Relaxed structures from a DFT study of Al(iPr-amd)I adsorbed on Al/Ni-terminated NiAl(110)

They can include metastable forms and reference structures, such as a clean host or a free molecule. Learned potentials proposed many of the starting structures, and made any amorphous part.

A slab (Al57C8H17IN2Ni56), relaxed in rev-vdW-DF2 with the first 56 atoms held:
141
Lattice="14.112 0 0 -4.704 11.6418 0 0 0 25" pbc="T T F"
Ni 0 0 6
Ni 7.056 0 6
Al 4.704 0.832 6
Al 11.76 0.832 6
Ni 2.352 1.663 6
Ni 9.408 1.663 6
Al 0 2.495 6
Al 7.056 2.495 6
Ni 4.704 3.326 6
Ni 11.76 3.326 6
Al 2.352 4.158 6
Al 9.408 4.158 6
Ni 0 4.989 6
Ni 7.056 4.989 6
Al -2.352 5.821 6
Al 4.704 5.821 6
Ni 2.352 6.652 6
Ni 9.408 6.652 6
Al 0 7.484 6
Al 7.056 7.484 6
Ni -2.352 8.316 6
Ni 4.704 8.316 6
Al 2.352 9.147 6
Al 9.408 9.147 6
Ni 0 9.979 6
Ni 7.056 9.979 6
Al -2.352 10.81 6
Al 4.704 10.81 6
Ni 3.528 0 8.037
Ni 10.584 0 8.037
Al 1.176 0.832 8.037
Al 8.232 0.832 8.037
Ni 5.88 1.663 8.037
Ni 12.936 1.663 8.037
Al 3.528 2.495 8.037
Al 10.584 2.495 8.037
Ni 1.176 3.326 8.037
Ni 8.232 3.326 8.037
Al -1.176 4.158 8.037
Al 5.88 4.158 8.037
Ni 3.528 4.989 8.037
Ni 10.584 4.989 8.037
Al 1.176 5.821 8.037
Al 8.232 5.821 8.037
Ni -1.176 6.652 8.037
Ni 5.88 6.652 8.037
Al 3.528 7.484 8.037
Al 10.584 7.484 8.037
Ni 1.176 8.316 8.037
Ni 8.232 8.316 8.037
Al -1.176 9.147 8.037
Al 5.88 9.147 8.037
Ni -3.528 9.979 8.037
Ni 3.528 9.979 8.037
Al 1.176 10.81 8.037
Al 8.232 10.81 8.037
Ni 0.003 0.004 10.039
Ni 2.352 1.665 10.044
Ni 4.699 3.319 10.034
Ni 11.751 3.354 10.043
Ni 0.002 4.996 10.045
Ni 2.348 6.648 10.045
Ni 9.431 6.637 10.043
Ni -2.343 8.317 10.045
Ni 4.706 8.306 10.045
Ni 0 9.978 10.046
Ni 7.055 9.986 10.04
Ni 2.344 11.638 10.031
Al 4.695 0.825 10.062
Al 11.761 0.837 10.064
Ni 9.396 1.671 10.075
Al 0 2.498 10.063
Al 7.061 2.498 10.105
Al 9.393 4.148 10.106
Al 2.349 4.156 10.072
Ni 7.059 4.977 10.073
Al -2.342 5.83 10.067
Al 4.699 5.818 10.068
Al 0.006 7.488 10.07
Al 7.062 7.487 10.064
Al 2.352 9.143 10.074
Al 9.412 9.149 10.065
Al -2.352 10.81 10.074
Al 4.7 10.805 10.068
Ni 10.579 0.003 11.99
Ni 5.839 1.634 11.984
Ni 12.957 1.662 11.987
Ni 1.169 3.325 11.998
Ni 3.509 4.989 11.998
Ni 5.884 6.65 11.989
Ni -1.152 6.671 12
Ni 1.178 8.313 12.006
Ni 8.238 8.341 11.987
Ni -3.526 9.978 12.002
Ni 3.525 9.957 12.001
Ni -1.178 11.64 12.001
Al 10.628 2.486 12.131
Ni 8.209 3.312 12.136
Ni 10.605 5.007 12.064
Al 8.239 5.867 12.13
Al 1.181 0.828 12.199
Al 8.216 0.784 12.159
Al 3.516 2.494 12.209
Al -1.172 4.16 12.165
Al 5.83 4.16 12.163
Al 1.176 5.822 12.206
Al 3.531 7.474 12.2
Al 10.587 7.492 12.165
Al 5.882 9.148 12.19
Al -1.173 9.152 12.204
Al 1.175 10.801 12.207
Al 8.231 10.82 12.191
Al 10.467 4.91 14.369
H 12.31 1.967 14.746
H 8.274 7.603 14.721
I 8.281 3.34 14.886
H 0.099 3.694 14.869
H 10.517 8.85 14.899
C 12.226 2.036 15.843
N 11.68 4.423 15.801
N 10.385 6.215 15.803
C 8.291 7.486 15.817
C -0.047 3.763 15.959
C 10.509 8.683 15.988
H 11.192 1.788 16.124
H 7.725 6.579 16.074
H 7.776 8.357 16.247
H 12.9 1.279 16.271
C 12.617 3.429 16.33
H 0.229 4.782 16.271
C 9.727 7.412 16.331
H -2.557 8.62 16.326
H 0.648 3.053 16.434
C 11.306 5.516 16.481
H 10.044 9.563 16.458
H 12.528 3.434 17.432
H 9.679 7.315 17.432
C -2.294 5.875 17.845
H -1.237 5.602 17.949
H -2.403 6.946 18.044
H 11.251 5.323 18.612

A slab (Al57C8H17IN2Ni56), relaxed in rev-vdW-DF2 with the first 56 atoms held:
141
Lattice="14.112 0 0 -4.704 11.6418 0 0 0 25" pbc="T T F"
Ni 0 0 6
Ni 7.056 0 6
Al 4.704 0.832 6
Al 11.76 0.832 6
Ni 2.352 1.663 6
Ni 9.408 1.663 6
Al 0 2.495 6
Al 7.056 2.495 6
Ni 4.704 3.326 6
Ni 11.76 3.326 6
Al 2.352 4.158 6
Al 9.408 4.158 6
Ni 0 4.989 6
Ni 7.056 4.989 6
Al -2.352 5.821 6
Al 4.704 5.821 6
Ni 2.352 6.652 6
Ni 9.408 6.652 6
Al 0 7.484 6
Al 7.056 7.484 6
Ni -2.352 8.316 6
Ni 4.704 8.316 6
Al 2.352 9.147 6
Al 9.408 9.147 6
Ni 0 9.979 6
Ni 7.056 9.979 6
Al -2.352 10.81 6
Al 4.704 10.81 6
Ni 3.528 0 8.037
Ni 10.584 0 8.037
Al 1.176 0.832 8.037
Al 8.232 0.832 8.037
Ni 5.88 1.663 8.037
Ni 12.936 1.663 8.037
Al 3.528 2.495 8.037
Al 10.584 2.495 8.037
Ni 1.176 3.326 8.037
Ni 8.232 3.326 8.037
Al -1.176 4.158 8.037
Al 5.88 4.158 8.037
Ni 3.528 4.989 8.037
Ni 10.584 4.989 8.037
Al 1.176 5.821 8.037
Al 8.232 5.821 8.037
Ni -1.176 6.652 8.037
Ni 5.88 6.652 8.037
Al 3.528 7.484 8.037
Al 10.584 7.484 8.037
Ni 1.176 8.316 8.037
Ni 8.232 8.316 8.037
Al -1.176 9.147 8.037
Al 5.88 9.147 8.037
Ni -3.528 9.979 8.037
Ni 3.528 9.979 8.037
Al 1.176 10.81 8.037
Al 8.232 10.81 8.037
Ni -0.002 0.002 10.042
Ni 2.349 1.662 10.044
Ni 9.412 1.662 10.045
Ni 4.705 3.32 10.034
Ni 11.759 3.329 10.041
Ni -0.002 4.992 10.04
Ni 7.063 4.991 10.032
Ni 9.407 6.655 10.045
Ni -2.356 8.314 10.04
Ni 0 9.977 10.043
Ni 7.055 9.987 10.04
Al 4.704 0.836 10.07
Al 11.763 0.837 10.073
Al -0.002 2.497 10.076
Al 7.059 2.495 10.068
Al 2.346 4.157 10.063
Al 9.409 4.158 10.076
Al -2.354 5.822 10.075
Al 4.707 5.819 10.075
Ni 2.356 6.661 10.072
Al -0.002 7.482 10.077
Al 7.056 7.491 10.062
Ni 4.683 8.323 10.086
Al 2.346 9.147 10.058
Al 9.406 9.149 10.075
Al -2.357 10.81 10.069
Al 4.707 10.813 10.074
Ni 2.364 11.627 10.054
Ni 3.516 0.005 11.992
Ni 10.594 0.015 11.999
Ni 5.877 1.684 11.993
Ni 12.935 1.668 12.002
Ni 1.178 3.331 11.998
Ni 8.23 3.326 12
Ni 3.509 4.976 11.98
Ni 10.582 4.994 12.002
Ni -1.186 6.654 12.004
Ni 5.9 6.666 11.979
Ni 1.188 8.332 12.001
Ni 8.225 8.316 11.997
Ni -3.53 9.983 11.998
Ni 3.488 9.978 12.045
Al 1.169 0.836 12.198
Al 8.223 0.835 12.177
Al 3.527 2.497 12.197
Al 10.586 2.505 12.188
Al -1.177 4.16 12.201
Al 5.878 4.167 12.186
Al 1.157 5.822 12.194
Al 8.233 5.82 12.201
Al 10.579 7.489 12.202
Al -1.185 9.147 12.167
Al 5.882 9.164 12.173
Al 1.152 10.848 12.162
Al 8.235 10.812 12.196
Al 3.542 7.462 12.259
Al 2.985 9.741 14.311
H -0.18 9.152 14.671
H 5.986 11.261 14.811
H 9.234 1.736 14.964
H -0.829 11.564 15.018
I 3.791 7.352 15.23
N 1.438 10.137 15.399
C 0.07 9.672 15.618
H -1.974 10.377 15.677
N 3.45 10.956 15.746
C -0.96 10.791 15.791
C 5.871 11.135 15.901
C 9.145 1.568 16.048
H 5.943 10.063 16.135
C 2.185 10.92 16.194
H 11.411 0.017 16.387
C 9.24 0.072 16.363
H 8.185 1.997 16.372
H 9.955 2.121 16.547
H 0.7 7.797 16.526
C -0.014 8.609 16.72
H -1.028 8.182 16.75
H -0.905 11.267 16.78
H 5.891 0.939 17.089
C 6.405 0.018 17.403
H 4.473 11.582 17.461
H 0.204 9.03 17.714
H 0.987 11.056 17.974
H 7.24 0.299 18.056

A slab (Al57C8H17IN2Ni56), relaxed in rev-vdW-DF2 with the first 56 atoms held:
141
Lattice="14.112 0 0 -4.704 11.6418 0 0 0 25" pbc="T T F"
Ni 0 0 6
Ni 7.056 0 6
Al 4.704 0.832 6
Al 11.76 0.832 6
Ni 2.352 1.663 6
Ni 9.408 1.663 6
Al 0 2.495 6
Al 7.056 2.495 6
Ni 4.704 3.326 6
Ni 11.76 3.326 6
Al 2.352 4.158 6
Al 9.408 4.158 6
Ni 0 4.989 6
Ni 7.056 4.989 6
Al -2.352 5.821 6
Al 4.704 5.821 6
Ni 2.352 6.652 6
Ni 9.408 6.652 6
Al 0 7.484 6
Al 7.056 7.484 6
Ni -2.352 8.316 6
Ni 4.704 8.316 6
Al 2.352 9.147 6
Al 9.408 9.147 6
Ni 0 9.979 6
Ni 7.056 9.979 6
Al -2.352 10.81 6
Al 4.704 10.81 6
Ni 3.528 0 8.037
Ni 10.584 0 8.037
Al 1.176 0.832 8.037
Al 8.232 0.832 8.037
Ni 5.88 1.663 8.037
Ni 12.936 1.663 8.037
Al 3.528 2.495 8.037
Al 10.584 2.495 8.037
Ni 1.176 3.326 8.037
Ni 8.232 3.326 8.037
Al -1.176 4.158 8.037
Al 5.88 4.158 8.037
Ni 3.528 4.989 8.037
Ni 10.584 4.989 8.037
Al 1.176 5.821 8.037
Al 8.232 5.821 8.037
Ni -1.176 6.652 8.037
Ni 5.88 6.652 8.037
Al 3.528 7.484 8.037
Al 10.584 7.484 8.037
Ni 1.176 8.316 8.037
Ni 8.232 8.316 8.037
Al -1.176 9.147 8.037
Al 5.88 9.147 8.037
Ni -3.528 9.979 8.037
Ni 3.528 9.979 8.037
Al 1.176 10.81 8.037
Al 8.232 10.81 8.037
Ni 0.008 0.003 10.037
Ni 2.347 1.655 10.034
Ni 11.752 3.349 10.049
Ni -0.005 4.992 10.045
Ni 2.344 6.64 10.047
Ni 9.426 6.636 10.049
Ni -2.35 8.309 10.045
Ni 4.696 8.314 10.047
Ni -0.008 9.97 10.034
Ni 7.062 9.988 10.038
Ni 7.048 0.019 10.07
Al 4.698 0.824 10.084
Al 11.767 0.835 10.057
Ni 9.397 1.68 10.064
Al 0 2.499 10.06
Al 7.074 2.507 10.119
Ni 4.72 3.309 10.07
Al 2.349 4.149 10.066
Al 9.403 4.155 10.095
Ni 7.067 4.976 10.065
Al -2.348 5.824 10.077
Al 4.695 5.827 10.057
Al -0.003 7.481 10.078
Al 7.059 7.494 10.059
Al 2.344 9.143 10.07
Al 9.415 9.146 10.063
Al -2.355 10.801 10.069
Al 4.707 10.799 10.057
Ni 5.841 1.638 12.035
Ni 12.971 1.658 11.982
Ni 1.16 3.321 11.996
Ni 3.504 4.988 11.991
Ni -1.172 6.653 12.013
Ni 5.865 6.68 11.986
Ni 1.171 8.3 12.005
Ni 8.243 8.352 11.986
Ni -3.529 9.971 12.003
Ni 3.522 9.957 11.996
Ni -1.206 11.614 12
Ni 5.901 11.621 11.985
Al 8.285 0.759 12.12
Al 10.651 2.445 12.11
Al 5.831 4.233 12.121
Ni 10.592 4.994 12.085
Al 8.208 5.901 12.113
Al 1.181 0.823 12.205
Al 3.486 2.486 12.174
Ni 8.346 3.408 12.231
Al -1.174 4.157 12.191
Al 1.167 5.812 12.205
Al 3.517 7.477 12.198
Al 10.585 7.487 12.188
Al -1.179 9.139 12.207
Al 5.881 9.152 12.189
Al 1.157 10.771 12.172
Al 8.244 10.819 12.192
Al 9.759 4.392 14.15
I 6.976 2.427 14.33
H 12.514 2.159 14.636
H 8.626 7.759 14.672
H 10.304 0.798 14.893
H 6.59 6.153 14.893
C 12.506 2.321 15.726
N 9.051 5.239 15.749
N 10.31 3.423 15.75
C 8.772 7.68 15.761
H -1.117 3.285 15.932
C 10.387 0.962 15.98
C 6.766 6.154 15.981
H 9.845 7.804 15.973
H 13.107 1.519 16.181
H 8.223 8.513 16.227
C 11.08 2.294 16.276
C 8.253 6.342 16.288
H 10.967 0.125 16.398
H 9.373 0.934 16.408
H 6.389 5.203 16.388
H 6.176 6.977 16.412
C 9.599 4.274 16.503
H 11.153 2.412 17.371
H 8.383 6.349 17.384
C 9.411 4.162 17.987
H 9.599 3.142 18.337
H 8.387 4.442 18.264
H 10.099 4.84 18.516

A slab (Al57C8H17IN2Ni56), relaxed in rev-vdW-DF2 with the first 56 atoms held:
141
Lattice="14.112 0 0 -4.704 11.6418 0 0 0 25" pbc="T T F"
Ni 0 0 6
Ni 7.056 0 6
Al 4.704 0.832 6
Al 11.76 0.832 6
Ni 2.352 1.663 6
Ni 9.408 1.663 6
Al 0 2.495 6
Al 7.056 2.495 6
Ni 4.704 3.326 6
Ni 11.76 3.326 6
Al 2.352 4.158 6
Al 9.408 4.158 6
Ni 0 4.989 6
Ni 7.056 4.989 6
Al -2.352 5.821 6
Al 4.704 5.821 6
Ni 2.352 6.652 6
Ni 9.408 6.652 6
Al 0 7.484 6
Al 7.056 7.484 6
Ni -2.352 8.316 6
Ni 4.704 8.316 6
Al 2.352 9.147 6
Al 9.408 9.147 6
Ni 0 9.979 6
Ni 7.056 9.979 6
Al -2.352 10.81 6
Al 4.704 10.81 6
Ni 3.528 0 8.037
Ni 10.584 0 8.037
Al 1.176 0.832 8.037
Al 8.232 0.832 8.037
Ni 5.88 1.663 8.037
Ni 12.936 1.663 8.037
Al 3.528 2.495 8.037
Al 10.584 2.495 8.037
Ni 1.176 3.326 8.037
Ni 8.232 3.326 8.037
Al -1.176 4.158 8.037
Al 5.88 4.158 8.037
Ni 3.528 4.989 8.037
Ni 10.584 4.989 8.037
Al 1.176 5.821 8.037
Al 8.232 5.821 8.037
Ni -1.176 6.652 8.037
Ni 5.88 6.652 8.037
Al 3.528 7.484 8.037
Al 10.584 7.484 8.037
Ni 1.176 8.316 8.037
Ni 8.232 8.316 8.037
Al -1.176 9.147 8.037
Al 5.88 9.147 8.037
Ni -3.528 9.979 8.037
Ni 3.528 9.979 8.037
Al 1.176 10.81 8.037
Al 8.232 10.81 8.037
Ni 0.005 0.004 10.05
Ni 2.357 1.662 10.043
Ni 4.708 3.318 10.036
Ni 11.78 3.337 10.028
Ni 0.003 4.986 10.045
Ni 2.352 6.644 10.043
Ni 9.41 6.652 10.036
Ni -2.351 8.318 10.046
Ni 4.7 8.308 10.048
Ni 0.004 9.974 10.044
Ni 2.337 11.627 10.03
Al 4.696 0.823 10.059
Al 11.777 0.835 10.056
Ni 9.416 1.647 10.092
Al 0.011 2.497 10.075
Al 7.071 2.499 10.101
Al 9.401 4.147 10.099
Al 2.356 4.154 10.075
Ni 7.063 4.981 10.06
Al -2.342 5.829 10.06
Al 4.709 5.815 10.073
Al 0.002 7.481 10.074
Al 7.058 7.484 10.071
Al 2.349 9.135 10.075
Al 9.404 9.147 10.072
Ni 7.038 10.002 10.068
Al -2.35 10.807 10.073
Al 4.692 10.791 10.052
Ni 5.846 1.629 11.979
Ni 12.968 1.659 12.006
Ni 1.187 3.323 12.007
Ni 3.526 4.979 12.002
Ni 10.628 5.014 11.979
Ni 5.889 6.638 12.003
Ni -1.172 6.652 12
Ni 1.174 8.301 12.006
Ni 8.244 8.309 12.001
Ni 3.523 9.946 12.005
Ni -3.523 9.976 12.003
Ni -1.17 11.635 11.998
Ni 5.882 11.62 12.013
Al 8.206 0.773 12.114
Al 10.648 2.502 12.101
Ni 8.261 3.287 12.115
Al 1.196 0.824 12.188
Al 3.528 2.49 12.208
Al 5.865 4.148 12.176
Al -1.156 4.161 12.206
Al 1.179 5.815 12.204
Al 8.246 5.831 12.174
Al 3.532 7.462 12.192
Al 10.589 7.487 12.204
Al -1.173 9.143 12.202
Al 5.895 9.125 12.179
Al 1.169 10.791 12.204
Al 8.242 10.792 12.18
Al 10.475 0.303 14.266
H 13.285 1.727 14.634
I 8.798 2.565 14.731
H 3.104 9.984 14.859
H 5.05 8.31 15.179
H -4.423 11.25 15.4
N 11.873 0.588 15.539
C 13.11 1.351 15.664
H 1.137 1.099 15.851
C 3.122 10.16 15.948
N 5.422 10.944 15.878
C 0.224 0.511 16.028
H 2.759 11.181 16.137
H 12.086 3.187 16.226
C 5.031 8.534 16.258
H 2.425 9.447 16.411
C 6.577 11.394 16.401
H -0.265 3.211 16.506
C 4.533 9.965 16.494
C 12.944 2.584 16.558
H 6.049 8.39 16.649
H 4.366 7.806 16.745
H 0.229 0.204 17.084
H 12.783 2.307 17.612
H 4.506 10.151 17.585
H 7.824 10.165 17.624
C 7.109 10.993 17.743
H 12.339 0.185 18.22
H 6.302 10.651 18.401

A slab (Al57C8H17IN2Ni56), relaxed in rev-vdW-DF2 with the first 56 atoms held:
141
Lattice="14.112 0 0 -4.704 11.6418 0 0 0 25" pbc="T T F"
Ni 0 0 6
Ni 7.056 0 6
Al 4.704 0.832 6
Al 11.76 0.832 6
Ni 2.352 1.663 6
Ni 9.408 1.663 6
Al 0 2.495 6
Al 7.056 2.495 6
Ni 4.704 3.326 6
Ni 11.76 3.326 6
Al 2.352 4.158 6
Al 9.408 4.158 6
Ni 0 4.989 6
Ni 7.056 4.989 6
Al -2.352 5.821 6
Al 4.704 5.821 6
Ni 2.352 6.652 6
Ni 9.408 6.652 6
Al 0 7.484 6
Al 7.056 7.484 6
Ni -2.352 8.316 6
Ni 4.704 8.316 6
Al 2.352 9.147 6
Al 9.408 9.147 6
Ni 0 9.979 6
Ni 7.056 9.979 6
Al -2.352 10.81 6
Al 4.704 10.81 6
Ni 3.528 0 8.037
Ni 10.584 0 8.037
Al 1.176 0.832 8.037
Al 8.232 0.832 8.037
Ni 5.88 1.663 8.037
Ni 12.936 1.663 8.037
Al 3.528 2.495 8.037
Al 10.584 2.495 8.037
Ni 1.176 3.326 8.037
Ni 8.232 3.326 8.037
Al -1.176 4.158 8.037
Al 5.88 4.158 8.037
Ni 3.528 4.989 8.037
Ni 10.584 4.989 8.037
Al 1.176 5.821 8.037
Al 8.232 5.821 8.037
Ni -1.176 6.652 8.037
Ni 5.88 6.652 8.037
Al 3.528 7.484 8.037
Al 10.584 7.484 8.037
Ni 1.176 8.316 8.037
Ni 8.232 8.316 8.037
Al -1.176 9.147 8.037
Al 5.88 9.147 8.037
Ni -3.528 9.979 8.037
Ni 3.528 9.979 8.037
Al 1.176 10.81 8.037
Al 8.232 10.81 8.037
Ni 7.059 0.007 10.037
Ni 9.398 1.66 10.041
Ni 4.711 3.334 10.035
Ni 11.752 3.318 10.043
Ni 0.008 4.993 10.048
Ni 7.054 4.993 10.045
Ni 2.361 6.666 10.046
Ni 9.393 6.667 10.047
Ni 4.707 8.314 10.047
Ni 7.06 9.954 10.042
Al 4.707 0.838 10.088
Al 11.749 0.829 10.056
Ni 2.358 1.647 10.073
Al -0.005 2.509 10.057
Al 7.058 2.502 10.071
Al 2.361 4.164 10.068
Al 9.401 4.158 10.065
Al 4.707 5.824 10.078
Al 11.758 5.811 10.062
Al 0.009 7.48 10.059
Al 7.049 7.476 10.069
Ni -2.364 8.329 10.066
Al 2.355 9.157 10.069
Al 9.416 9.152 10.082
Ni -0.014 9.997 10.069
Al -2.367 10.802 10.114
Al 4.703 10.807 10.063
Ni -4.689 11.632 10.064
Ni 3.561 0.011 12.042
Ni 10.546 0.004 11.99
Ni 5.907 1.69 12.002
Ni 12.912 1.688 11.982
Ni 8.232 3.334 12.005
Ni 1.183 3.353 11.993
Ni 3.534 5.005 12.005
Ni 10.574 4.951 11.992
Ni -1.159 6.625 11.989
Ni 5.88 6.653 12.011
Ni 1.202 8.318 11.994
Ni 8.228 8.305 12.044
Ni 3.544 9.984 12.002
Al 1.115 0.914 12.129
Al 10.61 7.399 12.122
Al -1.127 9.072 12.119
Al 8.163 10.864 12.086
Al 8.225 0.84 12.21
Al 3.548 2.533 12.169
Al 10.57 2.486 12.199
Al -1.177 4.155 12.194
Al 5.883 4.167 12.209
Al 1.188 5.831 12.199
Al 8.235 5.817 12.192
Al 3.54 7.492 12.206
Al 5.883 9.15 12.196
Ni -3.626 9.899 12.203
Al 1.213 10.818 12.182
Al 9.079 8.953 14.086
I -2.381 10.981 14.344
H 7.103 11.403 14.671
H -2.205 7.021 14.981
H 9.754 5.582 15.051
N 8.265 9.959 15.509
H 5.579 9.781 15.749
C 7.332 11.068 15.702
N 9.591 8.228 15.798
H 13.598 0.925 15.896
C 9.67 5.794 16.129
C -2.322 7.172 16.067
H 5.271 11.462 16.238
H -1.856 8.133 16.331
C 5.993 10.635 16.307
C 12.669 0.629 16.406
H 11.977 1.484 16.374
H 8.603 5.783 16.399
C 8.819 9.141 16.414
C 10.312 7.146 16.461
H -1.774 6.365 16.575
H 10.178 4.982 16.671
H 6.076 10.349 17.366
H 12.904 0.425 17.462
H 10.244 7.301 17.552
C 8.637 9.201 17.901
H 8.02 10.051 18.196
H 8.162 8.276 18.262
H 9.616 9.285 18.395

A slab (Al57C8H17IN2Ni56), relaxed in rev-vdW-DF2 with the first 56 atoms held:
141
Lattice="14.112 0 0 -4.704 11.6418 0 0 0 25" pbc="T T F"
Ni 0 0 6
Ni 7.056 0 6
Al 4.704 0.832 6
Al 11.76 0.832 6
Ni 2.352 1.663 6
Ni 9.408 1.663 6
Al 0 2.495 6
Al 7.056 2.495 6
Ni 4.704 3.326 6
Ni 11.76 3.326 6
Al 2.352 4.158 6
Al 9.408 4.158 6
Ni 0 4.989 6
Ni 7.056 4.989 6
Al -2.352 5.821 6
Al 4.704 5.821 6
Ni 2.352 6.652 6
Ni 9.408 6.652 6
Al 0 7.484 6
Al 7.056 7.484 6
Ni -2.352 8.316 6
Ni 4.704 8.316 6
Al 2.352 9.147 6
Al 9.408 9.147 6
Ni 0 9.979 6
Ni 7.056 9.979 6
Al -2.352 10.81 6
Al 4.704 10.81 6
Ni 3.528 0 8.037
Ni 10.584 0 8.037
Al 1.176 0.832 8.037
Al 8.232 0.832 8.037
Ni 5.88 1.663 8.037
Ni 12.936 1.663 8.037
Al 3.528 2.495 8.037
Al 10.584 2.495 8.037
Ni 1.176 3.326 8.037
Ni 8.232 3.326 8.037
Al -1.176 4.158 8.037
Al 5.88 4.158 8.037
Ni 3.528 4.989 8.037
Ni 10.584 4.989 8.037
Al 1.176 5.821 8.037
Al 8.232 5.821 8.037
Ni -1.176 6.652 8.037
Ni 5.88 6.652 8.037
Al 3.528 7.484 8.037
Al 10.584 7.484 8.037
Ni 1.176 8.316 8.037
Ni 8.232 8.316 8.037
Al -1.176 9.147 8.037
Al 5.88 9.147 8.037
Ni -3.528 9.979 8.037
Ni 3.528 9.979 8.037
Al 1.176 10.81 8.037
Al 8.232 10.81 8.037
Ni 0.006 0.01 10.038
Ni 2.36 1.666 10.037
Ni 4.699 3.319 10.034
Ni -0.009 5.013 10.048
Ni 2.347 6.655 10.044
Ni -2.334 8.3 10.048
Ni 4.696 8.303 10.047
Ni 0.002 9.972 10.044
Ni 7.048 9.978 10.047
Ni 2.344 11.633 10.034
Al 4.701 0.823 10.069
Al 11.763 0.821 10.057
Ni 9.4 1.683 10.07
Al 0.007 2.498 10.056
Al 7.05 2.487 10.084
Ni 11.749 3.343 10.066
Al 2.352 4.162 10.06
Al 9.426 4.17 10.119
Ni 7.072 4.972 10.07
Al 4.701 5.813 10.066
Al 11.754 5.818 10.095
Ni 9.419 6.639 10.063
Al 0.003 7.487 10.078
Al 7.046 7.49 10.057
Al 2.349 9.144 10.078
Al 9.41 9.158 10.059
Al -2.345 10.81 10.062
Al 4.696 10.807 10.07
Ni 5.85 1.636 12
Ni 12.957 1.643 11.985
Ni 1.211 3.322 11.983
Ni 8.193 3.304 12.036
Ni 3.512 4.985 11.996
Ni 5.856 6.652 11.991
Ni 1.179 8.316 12.013
Ni 8.216 8.344 11.985
Ni -3.518 10.016 11.986
Ni 3.522 9.963 12.005
Ni -1.177 11.635 12.003
Ni 5.874 11.62 11.995
Al 10.638 2.422 12.121
Al -1.108 4.11 12.111
Al 8.183 5.896 12.119
Ni -1.171 6.658 12.085
Al 10.559 7.565 12.111
Al 1.188 0.841 12.193
Al 8.212 0.793 12.171
Al 3.533 2.487 12.205
Al 5.839 4.15 12.175
Ni 10.695 5.071 12.23
Al 1.177 5.822 12.189
Al 3.519 7.476 12.205
Al 5.869 9.14 12.198
Al -1.175 9.15 12.188
Al 1.173 10.802 12.207
Al 8.233 10.816 12.189
Al -2.016 6.059 14.149
I 9.342 4.072 14.333
H 0.809 3.909 14.656
H -3.146 9.425 14.66
H 12.745 2.495 14.875
H 8.93 7.811 14.867
C 0.784 4.07 15.746
N -1.443 5.111 15.749
N -2.729 6.906 15.749
C -3.01 9.349 15.751
C 12.811 2.653 15.964
H 1.242 5.047 15.959
C 9.096 7.819 15.956
H -1.94 9.475 15.973
H 1.402 3.284 16.207
H -3.565 10.182 16.209
C -0.648 4 16.277
C 10.58 8.011 16.277
H -0.703 1.829 16.383
H 11.793 2.594 16.379
H 8.718 6.87 16.366
H 8.5 8.644 16.376
C -2.155 5.959 16.505
H -0.594 4.112 17.374
H 10.698 8.024 17.374
C -2.304 5.854 17.994
H 11.887 4.811 18.321
H 10.839 6.248 18.318
H -1.514 6.43 18.502
